Relaxed structures from a DFT study of Zr at the Σ3 (112)[1-10] symmetric tilt grain boundary in fcc Cu

They can include metastable forms and reference structures, such as a clean host or a free molecule. Learned potentials proposed many of the starting structures, and made any amorphous part.

A slab (Cu231Zr), relaxed in r2SCAN with the first 20 atoms held:
232
Lattice="5.0567 6.1932 0 -5.0567 6.1932 0 0 0 54.39" pbc="T T F"
Cu -2.526 3.67 26.237
Cu 0.003 3.67 26.237
Cu 2.531 3.67 26.237
Cu 0.003 9.863 26.237
Cu -3.79 5.796 26.675
Cu -1.262 5.796 26.675
Cu 1.267 5.796 26.675
Cu 3.795 5.796 26.675
Cu -1.262 1.969 27.656
Cu 1.267 1.969 27.656
Cu -1.262 8.162 27.656
Cu 1.267 8.162 27.656
Cu 0.003 0.103 28.703
Cu -1.262 4.193 28.675
Cu 1.267 4.193 28.675
Cu -2.526 6.297 28.703
Cu 0.003 6.297 28.703
Cu 2.531 6.297 28.703
Cu -1.262 10.386 28.675
Cu 1.267 10.386 28.675
Cu -1.278 3.779 6.473
Cu 1.25 3.779 6.473
Cu -1.278 9.972 6.473
Cu 1.251 9.972 6.473
Cu -2.542 5.806 7.101
Cu -0.014 5.806 7.101
Cu 2.514 5.806 7.101
Cu -0.014 11.999 7.101
Cu -1.279 1.656 7.756
Cu 1.25 1.656 7.756
Cu -1.279 7.849 7.756
Cu 1.25 7.849 7.756
Cu -2.543 3.708 8.556
Cu -0.014 3.708 8.556
Cu 2.514 3.708 8.556
Cu -0.014 9.901 8.556
Cu -3.807 5.808 9.268
Cu -1.278 5.808 9.268
Cu 1.25 5.808 9.268
Cu 3.778 5.808 9.268
Cu -0.013 1.671 9.987
Cu -2.542 7.864 9.987
Cu -0.013 7.864 9.987
Cu 2.515 7.864 9.987
Cu -1.276 3.74 10.725
Cu 1.252 3.74 10.725
Cu -1.276 9.933 10.725
Cu 1.252 9.934 10.725
Cu -2.539 5.804 11.455
Cu -0.011 5.804 11.455
Cu 2.518 5.804 11.455
Cu -0.011 11.998 11.455
Cu -1.275 1.674 12.18
Cu 1.254 1.674 12.18
Cu -1.275 7.867 12.18
Cu 1.254 7.867 12.18
Cu -2.539 3.737 12.914
Cu -0.01 3.737 12.914
Cu 2.518 3.737 12.914
Cu -0.01 9.93 12.914
Cu -3.802 5.802 13.646
Cu -1.274 5.802 13.646
Cu 1.255 5.802 13.646
Cu 3.783 5.802 13.646
Cu -0.008 1.671 14.372
Cu -2.537 7.864 14.372
Cu -0.008 7.864 14.372
Cu 2.52 7.864 14.372
Cu -1.271 3.734 15.103
Cu 1.257 3.734 15.103
Cu -1.272 9.927 15.103
Cu 1.257 9.927 15.103
Cu -2.535 5.796 15.834
Cu -0.006 5.796 15.834
Cu 2.522 5.796 15.834
Cu -0.006 11.99 15.834
Cu -1.27 1.667 16.561
Cu 1.258 1.667 16.561
Cu -1.27 7.86 16.561
Cu 1.258 7.86 16.561
Cu -2.534 3.729 17.297
Cu -0.006 3.729 17.297
Cu 2.523 3.729 17.297
Cu -0.006 9.923 17.297
Cu -3.797 5.791 18.024
Cu -1.268 5.791 18.024
Cu 1.26 5.791 18.024
Cu 3.788 5.791 18.024
Cu -0.003 1.663 18.746
Cu -2.532 7.856 18.746
Cu -0.003 7.856 18.746
Cu 2.525 7.856 18.746
Cu -1.267 3.725 19.496
Cu 1.262 3.725 19.496
Cu -1.267 9.918 19.496
Cu 1.261 9.918 19.496
Cu -2.531 5.786 20.211
Cu -0.002 5.786 20.211
Cu 2.526 5.786 20.211
Cu -0.002 11.979 20.211
Cu -1.266 1.658 20.929
Cu 1.263 1.658 20.929
Cu -1.266 7.851 20.929
Cu 1.263 7.851 20.929
Cu -2.529 3.719 21.703
Cu -0.001 3.719 21.703
Cu 2.528 3.719 21.703
Cu -0.001 9.912 21.703
Cu -3.792 5.776 22.392
Cu -1.264 5.776 22.392
Cu 1.264 5.776 22.392
Cu 3.793 5.776 22.392
Cu 0.001 1.654 23.105
Cu -2.527 7.847 23.104
Cu 0.001 7.847 23.105
Cu 2.53 7.847 23.105
Cu -1.263 3.712 23.931
Cu 1.266 3.712 23.931
Cu -1.263 9.905 23.931
Cu 1.266 9.906 23.931
Cu -2.526 5.764 24.555
Cu 0.002 5.764 24.556
Cu 2.531 5.764 24.555
Cu 0.002 11.957 24.556
Cu -1.261 1.649 25.266
Cu 1.268 1.649 25.266
Cu -1.261 7.842 25.266
Cu 1.267 7.842 25.266
Cu 0.004 2.363 29.819
Cu -2.525 8.557 29.819
Cu 0.004 8.556 29.819
Cu 2.532 8.556 29.82
Cu -3.789 6.604 30.742
Cu -1.26 6.604 30.742
Cu 1.268 6.604 30.741
Cu 3.797 6.604 30.741
Cu -2.523 4.52 31.043
Cu 0.005 4.52 31.044
Cu 2.533 4.52 31.045
Cu 0.005 10.713 31.044
Cu -1.26 2.549 32.006
Cu 1.269 2.549 32.006
Cu -1.26 8.743 32.006
Cu 1.269 8.743 32.006
Cu 0.004 0.493 32.819
Cu -2.525 6.687 32.82
Cu 0.004 6.686 32.819
Cu 2.532 6.686 32.819
Cu -1.262 4.623 33.359
Cu 1.267 4.623 33.36
Cu -1.261 10.816 33.361
Cu 1.268 10.816 33.36
Cu 0.002 2.585 34.193
Cu -2.526 8.778 34.194
Cu 0.003 8.778 34.193
Cu 2.531 8.779 34.194
Cu -3.791 6.706 34.951
Cu -1.262 6.706 34.951
Cu 1.266 6.707 34.951
Cu 3.794 6.707 34.951
Cu -2.528 4.646 35.605
Cu 0 4.646 35.603
Cu 2.528 4.646 35.603
Cu 0.001 10.839 35.603
Cu -1.264 2.59 36.38
Cu 1.263 2.59 36.378
Cu -1.264 8.784 36.379
Cu 1.264 8.783 36.379
Cu -0.001 0.521 37.118
Cu -2.53 6.715 37.116
Cu -0.002 6.714 37.118
Cu 2.527 6.715 37.12
Cu -3.795 4.654 37.818
Cu -1.267 4.654 37.818
Cu 1.261 4.654 37.815
Cu 3.79 4.655 37.816
Cu -0.001 2.593 38.566
Cu -2.531 8.786 38.565
Cu -0.004 8.786 38.564
Cu 2.526 8.787 38.563
Cu -3.794 6.721 39.301
Cu -1.269 6.721 39.301
Cu 1.259 6.722 39.3
Cu 3.791 6.722 39.3
Cu -2.533 4.661 40.018
Cu -0.003 4.659 40.017
Cu 2.524 4.658 40.013
Cu -0.005 10.852 40.017
Cu -1.269 2.598 40.748
Cu 1.259 8.791 40.748
Cu 1.26 2.598 40.752
Cu -1.27 8.792 40.752
Cu -0.005 0.532 41.486
Cu -2.535 6.729 41.491
Cu -0.008 6.726 41.486
Cu 2.522 6.723 41.48
Cu -3.799 4.664 42.21
Cu -1.272 4.664 42.21
Cu 1.261 4.661 42.212
Cu 3.782 4.661 42.212
Cu -0.002 2.6 42.94
Cu -0.012 8.794 42.941
Cu 2.521 8.787 42.927
Cu -2.535 8.794 42.95
Cu -3.796 6.733 43.68
Cu -1.277 6.733 43.679
Cu 1.253 6.724 43.669
Cu 3.788 6.725 43.669
Cu -2.537 4.664 44.395
Cu -0.015 4.657 44.394
Cu 2.52 4.661 44.411
Cu -0.002 10.85 44.394
Cu -1.28 2.595 45.113
Cu 1.262 8.788 45.113
Cu 1.273 2.609 45.174
Cu -1.291 8.803 45.172
Cu 0.009 0.525 45.832
Cu -0.028 6.719 45.832
Cu 2.519 6.702 45.837
Cu -2.538 6.707 45.893
Cu -1.293 4.613 46.612
Cu 1.199 4.682 46.613
Cu 1.273 10.806 46.612
Cu -1.218 10.875 46.611
Cu -0.083 2.567 47.323
Cu 0.065 8.761 47.325
Cu 2.519 8.769 47.317
Zr -2.537 8.891 47.721
Cu 1.274 6.724 47.948
Cu 3.764 6.724 47.948
Cu -3.867 6.634 47.988
Cu -1.208 6.635 47.988
